Relaxed structures: P-3m1 TiTe2(0001) on P63/mmc MoTe2(0001)

12 cells of TiTe2(0001) on 13 of MoTe2(0001), with [01-10] along [7-5-20]; the film is strained by −2.4% and −2.4% in the plane and +2.9% along its normal. The learned potential PET-MAD placed the film on the substrate, for up to three pairs of terminations. DFT then relaxed up to 6 Å on each side of the interface, with the rest of the substrate held and the rest of the film rigid, and the same atoms of each slab alone.

The interface (52 Mo, 152 Te and 24 Ti atoms), relaxed in r2SCAN+rVV10:
228
Lattice="-3.5458 12.2831 0 -8.8645 -9.2123 0 0 0 51.84" pbc="T T F"
Te -8.87 -5.118 6.585
Te -5.324 -5.118 6.585
Te -10.642 -2.047 6.585
Te -7.097 -2.047 6.585
Te -3.551 -2.047 6.585
Te -8.87 1.024 6.585
Te -5.324 1.024 6.585
Te -1.778 1.024 6.585
Te -10.642 4.094 6.585
Te -7.097 4.094 6.585
Te -3.551 4.094 6.585
Te -5.324 7.165 6.585
Te -3.551 10.236 6.585
Mo -8.871 -7.164 8.374
Mo -7.099 -4.094 8.374
Mo -8.871 -1.023 8.374
Mo -5.326 -1.023 8.374
Mo -1.78 -1.023 8.374
Mo -10.644 2.048 8.374
Mo -7.099 2.048 8.374
Mo -3.553 2.048 8.374
Mo -8.872 5.119 8.374
Mo -5.326 5.119 8.374
Mo -1.78 5.119 8.374
Mo -7.099 8.19 8.374
Mo -3.553 8.19 8.374
Te -8.87 -5.118 10.168
Te -5.325 -5.118 10.168
Te -10.643 -2.047 10.168
Te -7.098 -2.047 10.168
Te -3.552 -2.047 10.168
Te -8.87 1.024 10.168
Te -5.325 1.023 10.168
Te -1.779 1.024 10.168
Te -10.643 4.094 10.168
Te -7.098 4.094 10.168
Te -3.552 4.094 10.168
Te -5.325 7.165 10.168
Te -3.552 10.236 10.168
Te -8.865 -7.165 13.646
Te -7.092 -4.094 13.646
Te -8.865 -1.024 13.646
Te -5.319 -1.024 13.646
Te -1.773 -1.024 13.646
Te -10.638 2.047 13.646
Te -7.092 2.047 13.646
Te -3.546 2.047 13.646
Te -8.865 5.118 13.646
Te -5.319 5.118 13.646
Te -1.773 5.118 13.646
Te -7.092 8.189 13.646
Te -3.546 8.189 13.646
Mo -8.865 -5.118 15.442
Mo -5.319 -5.118 15.442
Mo -10.637 -2.047 15.442
Mo -7.092 -2.047 15.442
Mo -3.546 -2.047 15.442
Mo -8.865 1.024 15.442
Mo -5.319 1.024 15.442
Mo -1.773 1.024 15.442
Mo -10.637 4.094 15.442
Mo -7.092 4.094 15.442
Mo -3.546 4.094 15.442
Mo -5.319 7.165 15.442
Mo -3.546 10.236 15.442
Te -8.865 -7.165 17.237
Te -7.092 -4.094 17.237
Te -8.865 -1.024 17.237
Te -5.319 -1.024 17.237
Te -1.773 -1.024 17.237
Te -10.638 2.047 17.237
Te -7.092 2.047 17.237
Te -3.546 2.047 17.237
Te -8.865 5.118 17.237
Te -5.319 5.118 17.237
Te -1.773 5.118 17.237
Te -7.092 8.189 17.237
Te -3.546 8.189 17.237
Te -8.865 -5.118 20.766
Te -5.319 -5.118 20.766
Te -10.637 -2.047 20.766
Te -7.092 -2.047 20.766
Te -3.546 -2.047 20.766
Te -8.865 1.024 20.766
Te -5.319 1.024 20.766
Te -1.773 1.024 20.766
Te -10.637 4.094 20.766
Te -7.092 4.094 20.766
Te -3.546 4.094 20.766
Te -5.319 7.165 20.766
Te -3.546 10.236 20.766
Mo -8.865 -7.165 22.561
Mo -7.092 -4.094 22.561
Mo -8.865 -1.024 22.561
Mo -5.319 -1.024 22.561
Mo -1.773 -1.024 22.561
Mo -10.638 2.047 22.561
Mo -7.092 2.047 22.561
Mo -3.546 2.047 22.561
Mo -8.865 5.118 22.561
Mo -5.319 5.118 22.561
Mo -1.773 5.118 22.561
Mo -7.092 8.189 22.561
Mo -3.546 8.189 22.561
Te -8.865 -5.118 24.357
Te -5.319 -5.118 24.357
Te -10.637 -2.047 24.357
Te -7.092 -2.047 24.357
Te -3.546 -2.047 24.357
Te -8.865 1.024 24.357
Te -5.319 1.024 24.357
Te -1.773 1.024 24.357
Te -10.637 4.094 24.357
Te -7.092 4.094 24.357
Te -3.546 4.094 24.357
Te -5.319 7.165 24.357
Te -3.546 10.236 24.357
Te -8.859 -7.162 27.818
Te -7.086 -4.108 27.819
Te -8.852 -1.026 27.805
Te -5.302 -1.033 27.814
Te -1.766 -1.011 27.815
Te -3.539 2.048 27.816
Te -10.62 2.065 27.812
Te -7.068 2.051 27.816
Te -8.85 5.123 27.827
Te -5.32 5.125 27.823
Te -1.782 5.115 27.811
Te -7.09 8.191 27.825
Te -3.551 8.205 27.811
Mo -8.874 -5.117 29.607
Mo -5.312 -5.118 29.625
Mo -7.08 -2.059 29.599
Mo -10.64 -2.041 29.589
Mo -3.527 -2.045 29.615
Mo -8.844 1.026 29.595
Mo -5.301 1.011 29.608
Mo -1.767 1.032 29.612
Mo -10.627 4.109 29.615
Mo -7.081 4.093 29.621
Mo -3.555 4.092 29.61
Mo -5.316 7.175 29.615
Mo -3.531 10.259 29.6
Te -8.866 -7.157 31.408
Te -7.107 -4.102 31.398
Te -8.857 -1.031 31.364
Te -5.31 -1.041 31.398
Te -1.753 -1.008 31.407
Te -7.067 2.028 31.395
Te -3.543 2.044 31.411
Te -10.607 2.055 31.385
Te -8.851 5.116 31.417
Te -5.314 5.129 31.41
Te -1.791 5.131 31.385
Te -7.084 8.2 31.415
Te -3.534 8.218 31.379
Te -7.082 -6.92 35.049
Te -7.071 6.387 35.038
Te -9.706 -4.361 35.081
Te -6.177 -3.307 35.063
Te -2.651 -2.307 35.058
Te -8.85 -0.761 35.106
Te -5.306 0.279 35.066
Te -1.758 1.267 35.058
Te -11.535 1.769 35.082
Te -7.979 2.818 35.064
Te -4.396 3.826 35.057
Te -3.519 7.391 35.085
Ti -9.131 -6.41 36.812
Ti -5.588 -5.372 36.782
Ti -8.242 -2.815 36.823
Ti -4.708 -1.776 36.81
Ti -1.178 -0.775 36.82
Ti -10.921 -0.261 36.832
Ti -7.367 0.782 36.822
Ti -3.813 1.796 36.817
Ti -10.039 3.326 36.805
Ti -6.478 4.35 36.79
Ti -2.921 5.359 36.819
Ti -5.598 7.924 36.797
Te -7.642 -4.876 38.545
Te -4.115 -3.848 38.535
Te -8.542 4.859 38.53
Te -4.997 5.875 38.541
Te -8.546 -8.458 38.553
Te -10.309 -2.319 38.563
Te -6.764 -1.275 38.558
Te -3.229 -0.26 38.559
Te -9.436 1.279 38.558
Te -5.881 2.312 38.55
Te -2.327 3.312 38.558
Te -4.127 9.451 38.556
Te -7.052 -6.917 41.872
Te -9.711 -4.358 41.872
Te -6.166 -3.335 41.872
Te -2.62 -2.311 41.872
Te -8.825 -0.776 41.872
Te -5.279 0.248 41.872
Te -1.733 1.272 41.872
Te -11.484 1.783 41.872
Te -7.939 2.807 41.872
Te -4.393 3.831 41.872
Te -7.052 6.39 41.872
Te -3.506 7.413 41.872
Ti -9.122 -6.415 43.62
Ti -5.576 -5.391 43.62
Ti -8.236 -2.832 43.62
Ti -4.69 -1.808 43.62
Ti -1.144 -0.785 43.62
Ti -10.895 -0.273 43.62
Ti -7.349 0.75 43.62
Ti -3.803 1.774 43.62
Ti -10.008 3.309 43.62
Ti -6.463 4.333 43.62
Ti -2.917 5.357 43.62
Ti -5.576 7.916 43.62
Te -8.529 -8.453 45.377
Te -7.643 -4.87 45.377
Te -4.097 -3.847 45.377
Te -10.302 -2.311 45.377
Te -6.756 -1.288 45.377
Te -3.211 -0.264 45.377
Te -9.416 1.271 45.377
Te -5.87 2.295 45.377
Te -2.324 3.318 45.377
Te -8.529 4.854 45.377
Te -4.983 5.877 45.377
Te -4.097 9.46 45.377

The strained slab of P-3m1 TiTe2(0001) alone (48 Te and 24 Ti atoms), relaxed in r2SCAN+rVV10:
72
Lattice="-3.5458 12.2831 0 -8.8645 -9.2123 0 0 0 24" pbc="T T F"
Te -7.075 -6.912 6.856
Te -9.735 -4.353 6.856
Te -6.19 -3.33 6.856
Te -2.643 -2.305 6.856
Te -8.848 -0.77 6.856
Te -5.303 0.253 6.856
Te -1.757 1.277 6.856
Te -11.508 1.788 6.856
Te -7.962 2.813 6.856
Te -4.417 3.835 6.856
Te -7.075 6.395 6.856
Te -3.53 7.418 6.856
Ti -9.143 -6.396 8.609
Ti -5.597 -5.37 8.609
Ti -8.255 -2.813 8.609
Ti -4.709 -1.787 8.609
Ti -1.164 -0.766 8.609
Ti -10.915 -0.252 8.609
Ti -7.369 0.769 8.609
Ti -3.823 1.795 8.609
Ti -10.028 3.331 8.609
Ti -6.483 4.351 8.609
Ti -2.936 5.378 8.609
Ti -5.597 7.933 8.609
Te -8.544 -8.448 10.341
Te -7.657 -4.866 10.341
Te -4.112 -3.843 10.341
Te -10.317 -2.308 10.341
Te -6.771 -1.284 10.341
Te -3.226 -0.261 10.341
Te -9.43 1.275 10.341
Te -5.884 2.299 10.341
Te -2.339 3.322 10.341
Te -8.544 4.857 10.341
Te -4.998 5.882 10.341
Te -4.111 9.464 10.341
Te -7.064 -6.908 13.617
Te -9.724 -4.349 13.617
Te -6.178 -3.325 13.617
Te -2.632 -2.301 13.617
Te -8.837 -0.766 13.617
Te -5.292 0.258 13.617
Te -1.746 1.281 13.617
Te -11.497 1.793 13.617
Te -7.951 2.816 13.617
Te -4.405 3.84 13.617
Te -7.064 6.399 13.617
Te -3.519 7.423 13.617
Ti -9.134 -6.405 15.364
Ti -5.589 -5.382 15.364
Ti -8.248 -2.823 15.364
Ti -4.702 -1.799 15.364
Ti -1.156 -0.775 15.364
Ti -10.907 -0.264 15.364
Ti -7.362 0.76 15.364
Ti -3.816 1.783 15.364
Ti -10.021 3.319 15.364
Ti -6.475 4.342 15.364
Ti -2.929 5.366 15.364
Ti -5.589 7.925 15.364
Te -8.542 -8.444 17.122
Te -7.655 -4.861 17.122
Te -4.109 -3.837 17.122
Te -10.315 -2.302 17.122
Te -6.769 -1.278 17.122
Te -3.223 -0.255 17.122
Te -9.428 1.281 17.122
Te -5.882 2.304 17.122
Te -2.337 3.328 17.122
Te -8.542 4.863 17.122
Te -4.996 5.887 17.122
Te -4.109 9.469 17.122
